Relaxed structures from a DFT study of a free-standing 1.24 nm diameter [111] nanowire of Ta (Im-3m); 19 atoms per repeat

They can include metastable forms, forms that only their symmetry keeps from distorting, and reference structures, such as a clean host or a free molecule. Many lattices were held, and may come from another functional.

A wire (19 Ta atoms), relaxed in PBEsol:
19
Lattice="2.8655 0 0 0 21.8 0 0 -10.9 18.8793" pbc="T F F"
Ta 0 5.45 4.899
Ta 1.95 2.898 5.019
Ta 0.915 8.002 5.019
Ta 0 1.518 7.17
Ta 0.957 4.137 7.166
Ta 1.908 6.763 7.166
Ta 0 9.382 7.17
Ta 0.915 0.345 9.44
Ta 1.908 2.824 9.44
Ta 0 5.45 9.44
Ta 0.957 8.076 9.44
Ta 1.95 10.554 9.44
Ta 0 1.518 11.71
Ta 0.957 4.137 11.714
Ta 1.908 6.763 11.714
Ta 0 9.382 11.71
Ta 1.95 2.898 13.86
Ta 0.915 8.002 13.86
Ta 0 5.45 13.98

A wire (19 Ta atoms), relaxed in r2SCAN:
19
Lattice="2.8655 0 0 0 21.8 0 0 -10.9 18.8793" pbc="T F F"
Ta 0 5.45 4.865
Ta 1.94 2.874 4.977
Ta 0.926 8.026 4.977
Ta 0.961 4.126 7.146
Ta 1.905 6.774 7.146
Ta 0 1.488 7.152
Ta 0 9.412 7.152
Ta 0.926 0.297 9.44
Ta 1.905 2.802 9.44
Ta 0 5.45 9.44
Ta 0.961 8.098 9.44
Ta 1.939 10.603 9.44
Ta 0 1.488 11.727
Ta 0.961 4.126 11.733
Ta 1.905 6.774 11.733
Ta 0 9.412 11.727
Ta 1.939 2.874 13.902
Ta 0.926 8.026 13.902
Ta 0 5.45 14.015

A wire (19 Ta atoms, net moment 0.6 μB), relaxed in r2SCAN:
19
Lattice="2.8655 0 0 0 21.8 0 0 -10.9 18.8793" pbc="T F F"
Ta 0.003 5.452 4.857
Ta 1.958 2.878 4.976
Ta 0.909 8.027 4.975
Ta 0 1.484 7.149
Ta 0.957 4.122 7.141
Ta 1.907 6.776 7.139
Ta 0.001 9.415 7.148
Ta 0.907 0.298 9.443
Ta 1.908 2.795 9.439
Ta 0 5.449 9.44
Ta 0.958 8.104 9.44
Ta 1.956 10.601 9.44
Ta 2.862 1.483 11.732
Ta 0.959 4.121 11.739
Ta 1.908 6.778 11.738
Ta 0 9.42 11.732
Ta 1.957 2.873 13.904
Ta 0.909 8.026 13.901
Ta 2.864 5.449 14.02
